Relaxed structures: amorphous In65Zn27Ga8 oxide

A learned potential made each cell by melting and quenching, and DFT then relaxed it at 0 K.

A cell of the glass, with its volume free (Ga4In28O60Zn12), relaxed in r2SCAN+rVV10:
104
Lattice="10.9927 0 0 0 10.9927 0 0 0 10.9927" pbc="T T T"
O 7.751 8.324 0.033
O 6.166 4.033 0.113
O 1.213 2.797 0.348
O 10.795 8.707 0.279
In 10.219 1.571 0.449
O 3.232 8.871 0.448
In 1.61 4.794 0.824
In 9.631 7.099 0.795
In 4.657 2.811 1.008
O 8.72 0.166 1.101
O 3.78 4.801 1.237
In 3.913 7.035 1.441
O 0.628 0.044 1.517
In 7.897 4.391 1.47
Zn 4.089 10.24 1.507
O 6.055 10.162 1.499
O 3.521 1.107 1.563
Zn 6.963 0.826 1.824
Zn 6.963 8.45 1.875
Zn 10.095 9.885 2.141
In 1.512 1.79 2.328
O 8.817 8.286 2.399
O 10.398 2.383 2.476
O 7.459 2.505 2.546
O 9.75 5.504 2.465
O 1.56 3.976 2.748
O 5.484 7.784 2.929
O 6.745 5.191 3.018
O 2.579 6.564 2.969
O 4.526 3.007 3.148
O 3.34 9.592 3.253
Zn 4.052 1.01 3.548
O 0.199 8.636 3.672
In 9.029 1.646 3.848
In 3.217 4.651 3.813
Zn 2.098 8.204 3.847
In 9.682 7.141 3.886
In 10.903 4.312 3.971
In 6.3 3.436 4.147
O 9.449 10.648 4.143
O 2.251 1.23 4.199
Ga 4.868 9.205 4.155
O 5.553 10.956 4.247
In 6.231 6.51 4.6
Zn 8.106 9.608 5.048
O 10.004 2.945 5.141
O 7.958 7.67 5.082
O 4.389 5.6 5.228
O 7.434 2.03 5.286
O 1.723 4.024 5.379
In 0.273 9.885 5.35
O 10.187 5.946 5.478
O 7.049 4.742 5.743
O 5.2 8.186 5.665
O 4.656 2.763 5.764
O 2.087 8.594 5.856
In 5.82 0.938 6.149
In 2.596 1.937 6.097
In 8.668 3.38 6.635
O 9.648 9.288 6.631
O 7.082 10.287 6.607
O 1.071 0.277 6.666
In 3.479 6.898 6.655
In 8.983 7.142 6.927
O 3.947 0.437 7.055
In 5.606 4.082 7.132
Ga 1.083 4.378 7.085
O 9.18 1.486 7.531
Zn 5.902 8.825 7.497
Ga 8.678 10.732 7.475
O 1.798 5.982 7.574
In 2.507 9.922 7.593
O 10.385 4.141 7.762
O 1.701 2.723 7.852
Zn 0.062 1.426 7.97
O 6.102 2.09 8.04
O 4.597 5.512 8.088
O 7.183 7.404 8.113
O 3.898 8.382 8.061
O 7.726 4.27 8.355
O 9.975 6.995 8.742
O 1.104 8.976 8.936
In 4.711 0.911 9.167
O 5.693 9.966 9.245
O 8.774 10.227 9.19
In 1.13 6.921 9.289
Zn 10.12 8.959 9.384
In 9.542 4.86 9.486
O 2.842 0.117 9.557
In 7.201 2.78 9.737
O 0.242 0.772 9.791
Zn 2.035 2.037 9.755
Ga 7.04 7.033 9.917
Zn 4.368 8.612 9.896
O 3.898 2.873 9.957
In 4.367 5.056 10.072
O 2.624 6.247 10.547
In 7.293 10.318 10.597
O 5.311 6.967 10.658
O 6.231 1.267 10.819
O 8.975 3.197 10.834
O 0.017 5.705 10.798
O 8.195 5.83 10.843
In 1.428 10.091 10.805

A cell of the glass, with its volume free (Ga3In27O56Zn11), relaxed in r2SCAN+rVV10:
97
Lattice="10.7927 0 0 0 10.7927 0 0 0 10.7927" pbc="T T T"
In 8.833 9.19 0.036
O 3.029 9.805 0.105
O 10.329 2.233 0.185
In 5.796 4.04 0.187
In 6.936 1.019 0.346
O 9.236 7.145 0.611
O 5.075 7.445 0.562
O 1.807 7.255 0.816
O 7.653 4.83 0.873
In 4.841 9.408 1.14
In 1.029 3.31 1.167
O 6.958 9.762 1.215
Zn 3.649 1.585 1.306
O 5.525 2.301 1.32
In 1.173 9.604 1.261
O 4.416 5.036 1.478
O 0.026 5.116 1.545
O 8.138 1.919 1.817
O 9.58 9.797 1.997
O 1.105 0.684 2.133
O 2.651 2.873 2.337
In 8.899 5.728 2.348
O 3.95 0.066 2.436
In 9.876 1.074 2.476
In 5.413 6.73 2.5
In 1.281 6.581 2.792
Zn 6.994 2.907 2.956
O 1.39 8.67 3.146
In 7.935 9.074 3.107
O 7.41 7.036 3.171
O 0.041 2.819 3.327
O 4.729 8.519 3.341
In 3.987 3.987 3.38
Zn 5.316 0.611 3.644
Zn 1.717 1.791 3.756
O 10.27 6.4 3.777
O 8.144 4.217 3.904
O 2.431 5.389 4.008
O 5.304 5.372 4.011
O 5.486 2.502 4.082
In 2.933 9.622 4.119
O 6.718 10.269 4.286
O 9.259 0.978 4.742
O 8.995 8.793 4.943
In 9.672 3.199 5.011
O 1.487 0.263 5.053
O 2.871 2.85 5.174
In 6.937 5.479 5.16
Ga 9.855 7.155 5.345
O 4.284 0.122 5.356
In 10.477 10.103 5.426
Ga 2.009 4.462 5.559
In 5.328 8.984 5.589
Zn 7.637 0.398 5.741
O 3.299 8.349 5.779
O 0.259 4.484 6.04
In 4.803 2.155 6.093
O 8.576 6.218 6.262
O 5.863 7.028 6.306
O 0.368 8.055 6.308
O 5.783 4.143 6.57
In 1.929 0.84 7.014
O 6.617 1.474 7.031
O 9.004 3.026 6.986
O 6.881 9.526 7.003
O 2.813 5.155 7.108
In 2.201 7.24 7.081
In 7.527 7.569 7.507
O 10.673 10.63 7.48
In 4.896 5.737 7.746
O 3.654 1.869 7.833
In 7.239 3.423 7.875
Zn 10.437 4.031 7.856
O 0.88 2.38 8.203
Zn 10.553 8.807 8.287
O 2.702 10.174 8.258
Zn 6.718 0.032 8.411
O 6.906 5.752 8.654
O 3.704 7.204 8.757
In 2.676 3.407 8.935
O 1.018 7.434 8.882
O 8.83 8.118 8.96
In 10.389 0.941 9.31
O 4.458 4.509 9.448
Ga 3.617 0.436 9.474
O 9.711 4.857 9.453
Zn 2.479 8.649 9.469
O 8.327 0.223 9.684
O 7.194 2.847 9.847
O 5.401 0.091 9.889
Zn 8.166 6.144 10.047
O 0.067 9.847 10.245
O 2.814 1.84 10.4
O 1.836 4.676 10.371
In 0.257 6.203 10.454
In 3.481 6.165 10.677
Zn 8.875 3.484 10.781

A cell of the glass, with its volume free (Ga3In27O56Zn11), relaxed in r2SCAN+rVV10:
97
Lattice="10.7079 0 0 0 10.7079 0 0 0 10.7079" pbc="T T T"
O 5.486 6.091 0.067
O 0.484 4.338 0.205
O 3.958 8.804 0.24
O 8.216 5.349 0.356
O 10.253 1.863 0.503
In 9.556 9.06 0.536
In 5.742 9.892 0.55
O 2.294 1.901 0.947
Zn 8.347 1.13 1.012
O 0.853 9.768 1.249
O 4.882 3.362 1.254
In 3.855 5.12 1.303
In 10.241 5.969 1.287
In 6.945 6.68 1.47
In 2.366 8.288 1.469
Ga 0.882 3.02 1.589
Zn 7.77 3.946 1.713
O 5.552 0.567 2.085
O 8.883 7.52 2.069
O 8.959 10.4 2.132
O 6.348 8.533 2.184
In 3.852 1.77 2.312
O 1.113 6.903 2.332
O 7.903 2.262 2.64
O 2.177 4.047 2.667
Zn 0.064 0.121 2.819
O 9.646 4.549 2.785
O 4.073 6.407 2.944
O 0.303 2.01 3.08
O 6.977 5.384 3.149
O 3.114 9.308 3.156
In 8.233 9.007 3.476
Ga 6.611 1.297 3.559
In 4.974 8.781 3.766
O 5.124 2.36 3.984
In 2.04 6.101 3.973
O 2.69 1.128 4.108
In 9.338 2.742 4.135
O 10.486 9.466 4.191
In 8.966 5.848 4.329
In 5.253 5.356 4.413
O 6.562 10.171 4.378
In 1.981 3.045 4.649
In 1.892 9.812 4.877
O 8.309 7.653 5.119
O 7.781 1.674 5.171
O 3.193 4.802 5.187
O 0.307 5.647 5.265
O 5.424 7.429 5.303
O 2.275 7.724 5.351
In 4.309 1.275 5.547
O 0.196 2.592 5.639
O 8.681 4.208 5.607
O 5.834 4.222 5.976
Zn 9.746 9.035 5.977
O 3.732 10.004 6.101
Zn 7.143 0.165 6.19
O 0.587 10.405 6.537
O 3.072 2.572 6.621
Zn 3.85 7.842 6.596
In 10.486 4.235 6.85
Zn 1.299 6.834 6.765
In 7.291 3.065 6.874
In 6.806 7.832 6.903
O 5.711 1.154 7.099
Zn 10.405 1.286 7.086
O 8.126 9.545 7.086
In 4.206 4.308 7.288
O 10.428 7.855 7.365
O 4.527 6.274 7.691
O 8.619 1.66 7.955
O 0.893 5.506 8.166
O 2.565 8.045 8.192
O 5.382 8.746 8.244
In 4.35 10.505 8.197
O 8.949 4.533 8.327
In 1.014 9.322 8.276
Zn 2.287 2.209 8.351
O 0.416 2.638 8.381
O 7.56 6.912 8.546
O 6.046 3.782 8.557
In 9.567 6.54 8.734
Zn 8.357 10.55 8.759
O 2.352 0.304 8.857
O 3.172 3.765 9.184
Zn 6.863 5.335 9.41
In 4.191 7.311 9.461
O 10.281 10.217 9.485
In 9.419 2.985 9.635
Ga 1.79 4.918 9.673
O 5.02 0.674 9.953
In 5.571 2.605 10.162
O 10.436 7.363 10.397
O 7.719 10.004 10.493
In 1.126 0.607 10.561
O 7.611 2.608 10.704
O 2.679 6.224 10.677

A cell of the glass, with its volume free (Ga4In28O60Zn12), relaxed in r2SCAN+rVV10:
104
Lattice="11.0755 0 0 0 11.0755 0 0 0 11.0755" pbc="T T T"
O 2.494 5.782 0.137
In 9.036 10.663 0.146
In 1.156 9.061 0.164
Zn 3.639 7.264 0.427
In 2.459 1.251 0.705
O 10.809 4.189 0.743
O 0.06 7.272 0.651
In 4.964 9.813 0.713
O 6.915 10.789 0.709
O 7.896 6.179 0.781
In 3.888 4.391 1.178
Zn 6.318 7.035 1.442
O 3.146 8.874 1.397
O 8.86 8.936 1.427
O 4.227 0.613 1.499
In 6.654 1.891 1.47
In 0.932 5.606 1.65
O 9.376 0.781 1.803
In 10.056 2.746 1.964
O 8.058 3.464 2.105
O 1.072 1.772 2.165
O 0.629 9.625 2.155
Ga 8.419 5.275 2.287
O 4.834 5.993 2.323
O 5.017 3.048 2.459
O 5.917 8.772 2.453
Zn 0.005 0.213 2.702
In 10.456 7.996 2.722
O 2.366 4.396 2.787
O 10.045 5.861 2.941
In 7.562 9.968 2.947
O 1.32 7.047 3.145
O 6.531 0.851 3.27
In 2.342 8.914 3.364
In 4.39 1.085 3.527
O 7.291 6.002 3.596
Zn 1.553 2.911 3.718
In 5.795 4.521 3.768
Zn 5.167 7.639 3.814
O 10.562 3.302 3.979
O 9.048 8.65 4.068
O 2.906 10.81 4.119
Zn 2.799 5.756 4.215
O 10.744 0.49 4.552
Zn 10.639 5.153 4.722
O 3.453 7.646 4.688
O 0.747 9.049 5.116
O 7.547 10.487 5.083
In 8.107 7.14 5.248
O 6.884 3.542 5.31
O 4.435 5.139 5.274
In 6.968 1.433 5.415
O 4.755 1.748 5.436
O 1.508 2.19 5.525
Ga 10.468 2.168 5.487
O 6.208 7.883 5.456
O 1.319 5.45 5.588
In 9.694 10.103 5.598
In 1.545 10.972 5.7
Zn 1.483 7.46 5.899
O 9.497 5.938 6.056
O 8.894 1.464 6.278
Zn 4.469 7.06 6.532
In 5.588 4.218 6.793
In 6.669 9.484 6.807
O 8.745 8.762 6.854
O 10.59 3.382 6.98
In 1.577 3.844 7.012
O 11.043 11.022 7.209
In 4.202 1.15 7.345
O 6.183 0.386 7.385
O 2.625 7.582 7.414
O 2.785 10.648 7.503
O 5.907 6.014 7.655
O 5.035 8.553 7.803
In 9.508 5.251 7.993
O 3.099 4.809 8.141
O 2.54 2.222 8.23
In 9.288 2.06 8.282
O 5.165 2.832 8.273
Zn 9.205 9.513 8.547
O 8.142 3.784 8.564
Ga 3.534 9.265 8.59
In 1.142 0.679 8.74
O 0.388 5.176 8.88
In 2.075 6.396 9.054
O 8.536 6.749 9.106
In 6.43 7.34 9.121
O 7.275 9.266 9.111
O 8.667 0.343 9.277
Ga 3.737 3.527 9.336
In 6.503 0.196 9.53
O 10.911 2.055 9.611
Zn 6.627 3.772 9.712
O 4.482 10.548 9.791
O 2.566 8.278 9.888
O 10.293 9.279 10.125
Zn 0.62 3.685 10.199
O 6.673 2.051 10.54
O 4.993 4.479 10.454
O 1.564 10.977 10.582
O 2.637 3.095 10.854
In 9.251 7.462 10.887
O 5.41 7.767 10.911

A cell of the glass, with its volume free (Ga3In27O56Zn11), relaxed in r2SCAN+rVV10:
97
Lattice="10.8406 0 0 0 10.8406 0 0 0 10.8406" pbc="T T T"
In 0.921 3.007 0.031
O 8.244 10.538 0.195
Ga 6.603 1.024 0.501
In 3.996 4.071 0.5
Zn 4.006 7.615 0.534
O 2.05 4.791 0.55
O 7.86 4.959 0.657
O 5.539 2.711 0.767
O 9.191 7.266 0.973
O 0.253 1.507 1.201
O 4.832 5.951 1.25
O 0.395 9.452 1.308
In 6.907 6.569 1.432
O 6.821 8.589 1.395
O 3.296 1.059 1.569
In 9.109 9.416 1.747
In 1.595 0.142 2.14
O 3.774 8.739 2.117
O 6.131 0.403 2.245
O 10.819 4.232 2.252
O 1.341 6.648 2.412
In 10.125 6.358 2.528
Ga 1.737 4.837 2.595
Zn 4.646 1.816 2.726
Zn 5.526 9.378 2.663
O 3.436 4.031 2.851
In 10.338 2.253 2.956
O 9.28 0.257 3.066
Zn 4.652 5.587 3.256
O 6.596 6.013 3.462
In 2.394 8.001 3.532
O 9.389 8.249 3.565
In 7.47 0.986 3.693
O 6.196 2.767 3.678
O 1.318 1.696 3.838
O 1.417 9.772 3.89
In 7.634 4.258 4.08
O 9.147 5.717 4.282
O 8.939 2.63 4.39
O 3.849 6.864 4.518
O 6.409 9.025 4.468
O 1.487 4.768 4.637
O 4.058 1.413 4.78
In 7.787 7.357 4.788
In 2.604 2.994 4.886
In 10.595 9.082 5.118
Zn 1.638 0.37 5.227
Zn 10.749 5.734 5.435
O 1.053 7.373 5.389
O 7.225 0.858 5.745
Zn 4.947 7.964 5.715
In 5.644 2.626 5.816
Zn 9.173 1.401 6.018
O 6.871 4.262 6.004
O 10.645 0.145 6.095
O 3.947 4.134 6.071
In 2.686 5.926 6.124
O 9.008 8.525 6.393
Zn 4.095 0.378 6.541
O 6.611 7.294 6.542
In 7.032 9.746 6.506
O 2.436 10.181 6.731
O 1.77 2.276 6.897
O 10.01 5.013 6.981
O 5.018 9.583 6.987
Zn 8.296 4.179 7.209
O 3.916 7.06 7.364
O 4.858 1.837 7.579
O 9.08 2.389 7.645
In 0.185 3.457 7.828
O 1.968 4.874 7.934
In 1.168 0.412 7.985
In 3.535 3.359 8.103
In 5.884 6.386 8.297
Ga 9.257 8.632 8.278
O 7.892 10.157 8.346
In 3.635 8.85 8.459
O 7.554 5.087 8.752
O 10.465 9.995 8.875
O 0.231 1.8 9.244
O 10.659 7.366 9.19
O 7.952 7.672 9.236
In 9.077 0.884 9.307
O 4.89 4.635 9.326
O 2.47 10.319 9.517
In 1.411 5.935 9.617
O 5.18 7.922 9.698
O 10.645 4.528 9.807
O 2.921 2.601 10.008
In 9.086 6.021 9.999
O 2.498 7.628 10.077
In 6.79 9.247 10.094
In 6.737 3.785 10.162
O 5.45 0.03 10.284
In 0.868 8.973 10.258
O 7.824 2.102 10.401
Zn 3.688 0.798 10.509
